Relaxed surfaces of ZrSc4N5 (I4/mmm)

Miller indices refer to the conventional cell with roughly a = 3.2 Å, c = 22.4 Å. A slab's termination, or an adsorbate's site, needn't be the most stable one. Unless it was free, the lattice is the bulk crystal's, which may come from another functional.

A (001) slab (5 N, 4 Sc and 1 Zr atoms), relaxed in PBEsol with the first 2 atoms held:
10
Lattice="3.1715 0 0 0 3.1715 0 0 0 24.0102" pbc="T T F"
Sc 1.586 1.586 11.917
N 0 0 11.979
N 0 0 7.551
Sc 1.586 1.586 7.567
Sc 0 0 9.72
N 1.586 1.586 9.727
Zr 0 0 14.202
N 1.586 1.586 14.239
N 0 0 16.448
Sc 1.586 1.586 16.426

A (001) slab (5 N, 4 Sc and 1 Zr atoms), relaxed in PBEsol:
10
Lattice="3.1715 0 0 0 3.1715 0 0 0 23.9916" pbc="T T F"
Sc 0 0 7.574
N 1.586 1.586 7.552
N 0 0 9.742
Sc 1.586 1.586 9.716
Zr 0 0 11.996
N 1.586 1.586 11.996
N 0 0 14.249
Sc 1.586 1.586 14.275
Sc 0 0 16.417
N 1.586 1.586 16.44

A (110) slab (25 N, 20 Sc and 5 Zr atoms), relaxed in PBEsol:
50
Lattice="4.4852 0 0 -2.2426 11.1915 0 0 0 23.9704" pbc="T T F"
N 2.243 0 7.509
N 0 2.217 7.526
N 2.243 4.476 7.54
N 0 6.716 7.54
N 2.243 8.974 7.526
Zr 0 0 7.581
Sc 2.243 2.299 7.574
Sc 0 4.501 7.587
Sc 2.243 6.69 7.587
Sc 0 8.893 7.574
N 0 0 9.696
N 2.243 2.242 9.723
N 0 4.48 9.727
N 2.243 6.711 9.727
N 0 8.949 9.723
Zr 2.243 0 9.771
Sc 0 2.292 9.761
Sc 2.243 4.491 9.762
Sc 0 6.7 9.762
Sc 2.243 8.899 9.761
Zr 0 0 11.985
N 2.243 0 11.985
N 0 2.247 11.985
Sc 2.243 2.29 11.985
Sc 0 4.492 11.985
N 2.243 4.48 11.985
N 0 6.711 11.985
Sc 2.243 6.7 11.985
Sc 0 8.902 11.985
N 2.243 8.944 11.985
Zr 2.243 0 14.2
N 2.243 2.242 14.247
Sc 0 2.292 14.209
N 0 4.48 14.244
Sc 2.243 4.491 14.208
Sc 0 6.7 14.208
N 2.243 6.711 14.244
N 0 8.949 14.247
Sc 2.243 8.899 14.209
N 0 0 14.274
Zr 0 0 16.39
N 0 2.217 16.444
Sc 2.243 2.299 16.396
Sc 0 4.501 16.384
N 2.243 4.476 16.431
N 0 6.716 16.431
Sc 2.243 6.69 16.384
Sc 0 8.893 16.396
N 2.243 8.974 16.444
N 2.243 0 16.462

A (112) slab (50 N, 40 Sc and 10 Zr atoms), relaxed in PBEsol:
100
Lattice="4.4852 0 0 0 22.828 0 0 0 25.9944" pbc="T T F"
N 2.243 0.245 7.459
Zr 0 0.295 7.527
N 0 2.246 7.959
N 0 13.833 7.98
Sc 2.243 13.877 7.98
Sc 2.243 2.348 8.058
N 2.243 4.443 8.427
Sc 0 4.48 8.499
Sc 0 15.865 8.495
N 2.243 15.851 8.454
N 0 6.589 8.89
Sc 2.243 6.575 8.938
N 0 18.013 8.884
Sc 2.243 17.976 8.934
N 2.243 8.77 9.317
Sc 0 20.055 9.336
N 2.243 20.151 9.307
Sc 0 8.692 9.372
N 0 22.395 9.517
Zr 2.243 22.315 9.563
N 0 10.876 9.756
Zr 2.243 10.854 9.807
Sc 0 13.147 9.976
N 2.243 13.124 9.997
N 2.243 1.781 10.109
Sc 0 1.817 10.184
N 0 3.976 10.568
Sc 2.243 3.984 10.622
N 0 15.367 10.59
Sc 2.243 15.375 10.625
N 2.243 6.15 11.031
N 2.243 17.55 11.029
Sc 0 6.136 11.076
Sc 0 17.538 11.072
N 0 19.742 11.446
N 0 8.332 11.493
Sc 2.243 8.276 11.533
Sc 2.243 19.711 11.471
Zr 0 21.952 11.845
N 2.243 21.962 11.824
N 2.243 10.53 11.894
Zr 0 10.534 11.958
N 0 1.333 12.301
Sc 2.243 1.356 12.291
N 0 12.711 12.33
Sc 2.243 12.757 12.333
Sc 0 14.912 12.745
Sc 0 3.522 12.767
N 2.243 3.512 12.763
N 2.243 14.911 12.755
N 0 5.699 13.232
Sc 2.243 5.689 13.228
N 0 17.127 13.24
Sc 2.243 17.127 13.25
Sc 0 7.855 13.704
N 2.243 7.878 13.694
Sc 0 19.281 13.661
N 2.243 19.328 13.665
Zr 2.243 21.504 14.036
Zr 2.243 10.087 14.149
N 0 21.509 14.101
N 0 10.077 14.17
Sc 0 0.935 14.461
N 2.243 0.879 14.501
Sc 0 12.328 14.524
N 2.243 12.297 14.548
Sc 2.243 3.075 14.919
Sc 2.243 14.501 14.923
N 0 3.061 14.963
N 0 14.489 14.965
Sc 0 5.227 15.373
N 2.243 5.235 15.426
Sc 0 16.663 15.369
N 2.243 16.672 15.404
Sc 2.243 7.394 15.811
N 0 7.43 15.886
N 0 18.915 15.997
Sc 2.243 18.892 16.018
Zr 0 21.185 16.187
N 2.243 21.163 16.239
Zr 0 9.724 16.432
N 2.243 9.644 16.477
Sc 2.243 0.519 16.623
N 0 0.441 16.677
N 0 11.888 16.687
Sc 2.243 11.984 16.658
Sc 0 2.636 17.056
N 2.243 2.622 17.104
N 2.243 14.026 17.11
Sc 0 14.063 17.061
Sc 2.243 4.731 17.495
N 0 16.188 17.541
Sc 2.243 16.174 17.499
N 0 4.768 17.568
Sc 0 6.863 17.936
N 2.243 6.965 18.035
Sc 0 18.162 18.015
N 2.243 18.206 18.014
Zr 2.243 8.916 18.468
N 0 8.966 18.536
